Relaxed point defects in Hg3ZnSe4 (I-42m)

Each is one defect in a periodic cell, named by the atoms that it adds and removes. Nearby atoms may have rearranged, and its site needn't be the most stable one. Unless it was free, the lattice is the bulk crystal's, which may come from another functional.

One Hg vacancy (Hg47Se64Zn16, charge -2), relaxed in r2SCAN:
127
Lattice="0 -12.1025 -12.0794 -12.1025 0 -12.0794 12.1025 0 -12.0794" pbc="T T T"
Se 1.418 -10.682 -31.688
Hg -3.024 -9.076 -30.186
Hg 2.992 -9.113 -30.209
Se -1.4 -10.699 -28.793
Se 4.638 -10.686 -28.784
Se 1.418 -7.469 -28.783
Hg -3.032 -12.084 -27.179
Hg -0.016 -9.069 -27.176
Hg 6.063 -9.098 -27.153
Hg 3.004 -6.038 -27.158
Se -4.462 -10.508 -25.582
Se 1.6 -10.503 -25.591
Se 7.676 -10.499 -25.593
Se -1.593 -7.639 -25.581
Se 4.454 -7.647 -25.584
Se 1.603 -4.433 -25.592
Zn -3.033 -9.069 -24.195
Zn 3.032 -9.078 -24.181
Hg 0.004 -12.1 -24.097
Hg 6.123 -12.098 -24.096
Zn 9.128 -9.115 -24.117
Hg 6.057 -6.051 -24.092
Hg -6.048 -6.049 -24.119
Hg 0.005 -5.989 -24.098
Zn 2.99 -2.989 -24.112
Se 10.642 -10.633 -22.985
Se 1.474 -1.473 -22.983
Se -7.695 -10.477 -22.726
Se -1.623 -10.479 -22.733
Se 4.444 -10.491 -22.738
Se -4.432 -7.67 -22.732
Se 1.617 -7.665 -22.74
Se 7.68 -7.674 -22.726
Se -1.627 -4.413 -22.727
Se 4.434 -4.432 -22.724
Hg 9.212 -11.948 -21.27
Hg 11.95 -9.2 -21.267
Hg 0.144 -2.894 -21.272
Hg 2.892 -0.153 -21.263
Hg 3.032 -12.092 -21.12
Hg -6.071 -9.1 -21.142
Hg 0.006 -9.065 -21.122
Hg 6.064 -9.085 -21.114
Hg 9.088 -6.058 -21.113
Hg -3.003 -6.036 -21.138
Hg 3.012 -6.039 -21.112
Hg 6.041 -3.012 -21.113
Se 7.508 -10.711 -19.575
Se 10.713 -7.5 -19.572
Se 1.391 -4.595 -19.575
Se -1.415 -1.415 -19.608
Se 4.602 -1.39 -19.571
Se -4.611 -10.658 -19.533
Se 1.426 -10.673 -19.535
Se -7.476 -7.475 -19.544
Se -1.439 -7.488 -19.532
Se 4.623 -7.48 -19.542
Se -4.623 -4.621 -19.546
Se 7.487 -4.615 -19.54
Zn -6.051 -12.092 -18.153
Zn 6.06 -6.052 -18.151
Zn -0.008 -6.041 -18.155
Zn 0.006 -0.001 -18.192
Zn 0.001 -12.099 -18.113
Zn -6.046 -6.05 -18.147
Hg -2.987 -2.987 -18.131
Hg 3.03 -3.029 -18.108
Hg -2.989 -9.11 -17.986
Hg 3.032 -9.074 -18.033
Hg -9.107 -2.989 -17.986
Hg 9.081 -3.025 -18.028
Se 4.636 -10.727 -16.69
Se -4.644 -7.456 -16.69
Se 1.381 -7.467 -16.692
Se 7.467 -7.466 -16.708
Se -7.453 -4.646 -16.691
Se -1.413 -4.632 -16.706
Se 4.645 -4.64 -16.712
Se 10.729 -4.633 -16.686
Se -4.631 -1.417 -16.704
Se 1.41 -1.406 -16.713
Se 7.474 -1.376 -16.686
Se -1.387 -10.711 -16.633
Hg 6.042 -9.09 -15.111
Hg -3.006 -6.057 -15.079
Hg 3.011 -6.051 -15.113
Hg 9.092 -6.044 -15.111
Hg -6.065 -3 -15.074
Hg 0.014 -3.027 -15.099
Hg 6.055 -3.008 -15.112
Hg 3.034 -0.012 -15.099
Hg 2.923 -11.96 -14.973
Hg 0.141 -9.166 -14.972
Hg 11.965 -2.928 -14.966
Hg 9.178 -0.136 -14.967
Se -1.597 -7.663 -13.517
Se 4.458 -7.641 -13.53
Se 1.596 -4.457 -13.503
Se 7.646 -4.457 -13.531
Se -4.45 -4.449 -13.505
Se -7.674 -1.598 -13.515
Se -1.595 -1.593 -13.512
Se 4.467 -1.589 -13.501
Se 1.489 -10.607 -13.296
Se 10.614 -1.49 -13.291
Zn 3.005 -9.097 -12.176
Zn 9.101 -3.006 -12.177
Zn -3.022 -3.023 -12.102
Zn 3.039 -3.032 -12.116
Hg 0.002 -6.11 -12.019
Hg -6.117 -0.001 -12.022
Se -1.61 -4.438 -10.66
Se 4.435 -4.432 -10.651
Se -4.439 -1.611 -10.662
Se 1.627 -1.624 -10.654
Se 1.63 -7.69 -10.646
Se 7.699 -1.628 -10.646
Hg 2.999 -6.063 -9.057
Hg 6.067 -2.995 -9.062
Hg -0.01 -3.031 -9.04
Hg -3.038 -0.006 -9.042
Se 1.44 -4.608 -7.451
Se -1.425 -1.422 -7.456
Se 4.614 -1.438 -7.453
Zn 0.013 -6.056 -6.072
Zn 6.064 -0.01 -6.076
Se 1.389 -1.39 -4.556
